Relaxed crystal structures

Ba2TiPoO6 (Fm-3m), relaxed in r2SCAN:
{"group": "Fm-3m", "cell": {"a": 8.395}, "sites": [["Ba", "8c", 0.25, 0.25, 0.25], ["Ti", "4a", 0, 0, 0], ["Po", "4b", 0.5, 0.5, 0.5], ["O", "24e", 0.235, 0, 0]]}

BaTiO2(O2) (P4bm), relaxed in r2SCAN:
{"group": "P4bm", "cell": {"a": 5.526, "c": 5.771}, "sites": [["Ba", "2a", 0, 0, 0.665], ["Ti", "2b", 0.5, 0, 0.0867], ["O", "4c", 0.2832, 0.7832, -0.0329], ["O", "4c", 0.0942, 0.5942, 0.3963]]}

BaTiO2(O2) (Pna21), relaxed in r2SCAN:
{"group": "Pna2_1", "cell": {"a": 5.739, "b": 5.892, "c": 11.41}, "sites": [["Ba", "4a", 0.0378, -0.005, 0], ["Ti", "4a", 0.0154, 0.5672, 0.2838], ["O", "4a", 0.061, 0.5734, 0.6319], ["O", "4a", 0.1344, 0.5905, 0.123], ["O", "4a", 0.1012, 0.3519, 0.3758], ["O", "4a", 0.2562, 0.2902, 0.8374]]}

BaPb2Ti2O7 (Imm2), relaxed in r2SCAN:
{"group": "Imm2", "cell": {"a": 3.905, "b": 20.952, "c": 4.153}, "sites": [["Ba", "2b", 0, 0.5, 0], ["Pb", "4d", 0, 0.3146, 0.0817], ["Ti", "4d", 0, 0.0961, 0.0223], ["O", "2a", 0, 0, 0.977], ["O", "4d", 0, 0.0957, 0.4558], ["O", "4d", 0, 0.4045, 0.4597], ["O", "4d", 0, 0.1873, 0.9378]]}
